Relaxed surfaces of CaPtSn (P-62m)

Miller indices refer to the conventional cell with roughly a = 7.5 Å, c = 4.0 Å. A slab's termination, or an adsorbate's site, needn't be the most stable one. Unless it was free, the lattice is the bulk crystal's, which may come from another functional.

A (11-21) slab (12 Ca, 12 Pt and 12 Sn atoms), relaxed in RPBE with the first 18 atoms held:
36
Lattice="8.6574 0 0 -1.1639 8.5788 0 0 0 24.9072" pbc="T T F"
Sn 5.55 6.354 6.279
Pt 7.317 8.377 6.529
Sn 2.585 0.532 6.812
Sn 0.179 2.633 6.812
Ca 3.447 3.947 6.831
Ca 5.917 0.955 7.384
Ca 0.151 5.991 7.384
Pt 6.435 4.04 7.623
Pt 3.138 6.92 7.623
Sn 0.219 0.251 9.115
Pt 2.11 2.415 9.085
Ca 5.554 6.358 9.608
Sn 4.837 3.006 9.776
Sn 2.329 5.197 9.776
Ca 8.099 3.4 10.236
Ca 2.28 8.483 10.236
Pt 6.439 0.764 10.497
Pt -0.109 6.483 10.497
Pt 4.217 4.828 11.916
Sn 2.324 2.66 11.967
Ca 0.169 0.194 12.413
Sn 6.93 5.392 12.588
Sn 4.412 7.592 12.588
Ca 5.534 2.293 13.022
Ca 1.528 5.792 13.022
Pt 3.124 0.292 13.353
Pt -0.131 3.135 13.353
Pt 6.354 7.275 14.65
Sn 4.453 5.098 14.85
Ca 2.314 2.649 15.32
Sn 7.747 1.373 15.498
Sn 0.319 7.861 15.498
Pt 5.415 2.709 15.829
Ca 7.683 4.746 15.836
Pt 1.957 5.73 15.829
Ca 3.67 8.251 15.836

A (11-21) slab (12 Ca, 12 Pt and 12 Sn atoms), relaxed in RPBE with the first 18 atoms held:
36
Lattice="8.6574 0 0 -1.1639 8.5788 0 0 0 24.9072" pbc="T T F"
Pt 5.435 2.732 6.555
Ca 7.705 4.771 6.568
Pt 1.976 5.753 6.555
Ca 3.691 8.277 6.568
Sn 7.776 1.403 6.898
Sn 0.345 7.894 6.898
Ca 2.332 2.67 7.112
Sn 4.473 5.12 7.546
Pt 6.377 7.3 7.74
Pt 3.165 0.319 9.085
Pt -0.109 3.179 9.085
Ca 5.554 2.319 9.346
Ca 1.552 5.815 9.346
Sn 6.947 5.422 9.806
Sn 4.439 7.613 9.806
Ca 0.17 0.195 9.975
Sn 2.329 2.666 10.467
Pt 4.22 4.831 10.497
Pt 6.439 0.786 11.9
Pt -0.087 6.486 11.9
Ca 8.099 3.438 12.192
Ca 2.318 8.488 12.192
Sn 4.855 3.028 12.643
Sn 2.347 5.218 12.643
Ca 5.592 6.402 12.799
Sn 0.301 0.344 13.171
Pt 2.137 2.447 13.303
Pt 6.451 4.061 14.787
Pt 3.157 6.939 14.787
Ca 5.945 0.98 15.004
Ca 0.172 6.023 15.004
Sn 2.606 0.559 15.577
Sn 0.204 2.657 15.577
Ca 3.464 3.966 15.584
Pt 7.343 8.406 15.763
Sn 5.578 6.385 16.108

A (11-21) slab with H added as an adsorbate (12 Ca, 1 H, 12 Pt and 12 Sn atoms), relaxed in RPBE with the first 18 atoms held:
37
Lattice="8.6574 0 0 -1.1639 8.5788 0 0 0 24.9072" pbc="T T F"
Sn 5.55 6.354 6.279
Pt 7.317 8.377 6.529
Sn 2.585 0.532 6.812
Sn 0.179 2.633 6.812
Ca 3.447 3.947 6.831
Ca 5.917 0.955 7.384
Ca 0.151 5.991 7.384
Pt 6.435 4.04 7.623
Pt 3.138 6.92 7.623
Sn 0.219 0.251 9.115
Pt 2.11 2.415 9.085
Ca 5.554 6.358 9.608
Sn 4.837 3.006 9.776
Sn 2.329 5.197 9.776
Ca 8.099 3.4 10.236
Ca 2.28 8.483 10.236
Pt 6.439 0.764 10.497
Pt -0.109 6.483 10.497
Pt 4.221 4.842 11.909
Sn 2.312 2.682 11.971
Ca 0.187 0.194 12.415
Sn 6.93 5.385 12.597
Sn 4.436 7.601 12.581
Ca 5.532 2.31 13.014
Ca 1.532 5.791 13.05
Pt 3.158 0.307 13.3
Pt -0.152 3.135 13.333
Pt 6.394 7.264 14.641
Sn 4.428 5.144 14.866
Ca 2.302 2.625 15.384
Sn 7.748 1.346 15.459
Sn 0.402 7.856 15.461
Pt 5.415 2.723 15.799
Ca 3.677 8.25 15.812
Ca 7.683 4.726 15.861
Pt 1.912 5.598 15.938
H 1.255 4.36 16.88

A (11-21) slab with H added as an adsorbate (12 Ca, 1 H, 12 Pt and 12 Sn atoms), relaxed in RPBE with the first 18 atoms held:
37
Lattice="8.6574 0 0 -1.1639 8.5788 0 0 0 24.9072" pbc="T T F"
Pt 5.435 2.732 6.555
Ca 7.705 4.771 6.568
Pt 1.976 5.753 6.555
Ca 3.691 8.277 6.568
Sn 7.776 1.403 6.898
Sn 0.345 7.894 6.898
Ca 2.332 2.67 7.112
Sn 4.473 5.12 7.546
Pt 6.377 7.3 7.74
Pt 3.165 0.319 9.085
Pt -0.109 3.179 9.085
Ca 5.554 2.319 9.346
Ca 1.552 5.815 9.346
Sn 6.947 5.422 9.806
Sn 4.439 7.613 9.806
Ca 0.17 0.195 9.975
Sn 2.329 2.666 10.467
Pt 4.22 4.831 10.497
Pt 6.404 0.778 11.891
Pt -0.09 6.451 11.891
Ca 8.086 3.404 12.186
Ca 2.286 8.471 12.186
Sn 4.828 3.01 12.643
Sn 2.333 5.189 12.643
Ca 5.582 6.39 12.802
Sn 0.242 0.277 13.246
Pt 2.102 2.406 13.3
Pt 6.432 4.009 14.777
Pt 3.108 6.913 14.777
Ca 5.939 0.921 15.017
Ca 0.114 6.008 15.017
Sn 2.562 0.53 15.565
Sn 0.18 2.61 15.565
Ca 3.401 3.894 15.582
Pt 7.251 8.301 15.917
Sn 5.477 6.271 16.138
H 7.141 8.175 17.522

A (11-21) slab with H added as an adsorbate (12 Ca, 1 H, 12 Pt and 12 Sn atoms), relaxed in RPBE with the first 18 atoms held:
37
Lattice="8.6574 0 0 -1.1639 8.5788 0 0 0 24.9072" pbc="T T F"
Sn 5.55 6.354 6.279
Pt 7.317 8.377 6.529
Sn 2.585 0.532 6.812
Sn 0.179 2.633 6.812
Ca 3.447 3.947 6.831
Ca 5.917 0.955 7.384
Ca 0.151 5.991 7.384
Pt 6.435 4.04 7.623
Pt 3.138 6.92 7.623
Sn 0.219 0.251 9.115
Pt 2.11 2.415 9.085
Ca 5.554 6.358 9.608
Sn 4.837 3.006 9.776
Sn 2.329 5.197 9.776
Ca 8.099 3.4 10.236
Ca 2.28 8.483 10.236
Pt 6.439 0.764 10.497
Pt -0.109 6.483 10.497
Pt 4.212 4.822 11.897
Sn 2.313 2.647 11.964
Ca 0.155 0.176 12.451
Sn 6.92 5.43 12.604
Sn 4.451 7.587 12.604
Ca 5.533 2.282 13.012
Ca 1.518 5.788 13.013
Pt 3.121 0.263 13.353
Pt -0.158 3.128 13.353
Sn 4.374 5.006 14.783
Pt 6.251 7.154 14.814
Ca 2.258 2.583 15.306
Sn 7.73 1.392 15.469
Sn 0.341 7.844 15.471
Pt 5.377 2.671 15.827
Pt 1.926 5.685 15.828
Ca 7.649 4.717 15.866
Ca 3.648 8.213 15.866
H 6.157 7.061 16.448

A (11-21) slab with CH3 added as an adsorbate (1 C, 12 Ca, 3 H, 12 Pt and 12 Sn atoms), relaxed in RPBE with the first 18 atoms held:
40
Lattice="8.6574 0 0 -1.1639 8.5788 0 0 0 24.9072" pbc="T T F"
Pt 5.435 2.732 6.555
Ca 7.705 4.771 6.568
Pt 1.976 5.753 6.555
Ca 3.691 8.277 6.568
Sn 7.776 1.403 6.898
Sn 0.345 7.894 6.898
Ca 2.332 2.67 7.112
Sn 4.473 5.12 7.546
Pt 6.377 7.3 7.74
Pt 3.165 0.319 9.085
Pt -0.109 3.179 9.085
Ca 5.554 2.319 9.346
Ca 1.552 5.815 9.346
Sn 6.947 5.422 9.806
Sn 4.439 7.613 9.806
Ca 0.17 0.195 9.975
Sn 2.329 2.666 10.467
Pt 4.22 4.831 10.497
Pt 6.442 0.766 11.914
Pt -0.107 6.486 11.913
Ca 8.103 3.431 12.176
Ca 2.311 8.49 12.176
Sn 4.859 3.016 12.632
Sn 2.335 5.22 12.632
Ca 5.577 6.384 12.836
Sn 0.298 0.341 13.178
Pt 2.138 2.447 13.293
Pt 6.476 4.074 14.767
Pt 3.167 6.964 14.767
Ca 5.979 1.009 14.984
Ca 0.197 6.061 14.984
Ca 3.482 3.986 15.531
Sn 2.643 0.574 15.568
Sn 0.214 2.696 15.568
Pt 7.402 8.474 15.815
Sn 5.626 6.44 16.103
H 4.356 5.004 18.249
C 5.09 5.824 18.198
H 6.006 5.497 18.705
H 4.668 6.695 18.715

A (11-21) slab with CH3 added as an adsorbate (1 C, 12 Ca, 3 H, 12 Pt and 12 Sn atoms), relaxed in RPBE with the first 18 atoms held:
40
Lattice="8.6574 0 0 -1.1639 8.5788 0 0 0 24.9072" pbc="T T F"
Sn 5.55 6.354 6.279
Pt 7.317 8.377 6.529
Sn 2.585 0.532 6.812
Sn 0.179 2.633 6.812
Ca 3.447 3.947 6.831
Ca 5.917 0.955 7.384
Ca 0.151 5.991 7.384
Pt 6.435 4.04 7.623
Pt 3.138 6.92 7.623
Sn 0.219 0.251 9.115
Pt 2.11 2.415 9.085
Ca 5.554 6.358 9.608
Sn 4.837 3.006 9.776
Sn 2.329 5.197 9.776
Ca 8.099 3.4 10.236
Ca 2.28 8.483 10.236
Pt 6.439 0.764 10.497
Pt -0.109 6.483 10.497
Pt 4.22 4.842 11.907
Sn 2.321 2.677 11.96
Ca 0.171 0.203 12.39
Sn 6.926 5.397 12.586
Sn 4.438 7.592 12.577
Ca 5.528 2.312 13.012
Ca 1.539 5.786 13.08
Pt 3.151 0.293 13.301
Pt -0.149 3.143 13.354
Pt 6.401 7.272 14.638
Sn 4.387 5.159 14.88
Ca 2.315 2.64 15.309
Sn 0.369 7.905 15.413
Sn 7.725 1.37 15.488
Pt 5.394 2.744 15.792
Ca 7.642 4.74 15.846
Ca 3.676 8.245 15.799
Pt 1.943 5.595 16.108
C 0.748 5.161 17.846
H 0.428 4.107 17.972
H -0.125 5.813 18.054
H 1.449 5.35 18.674
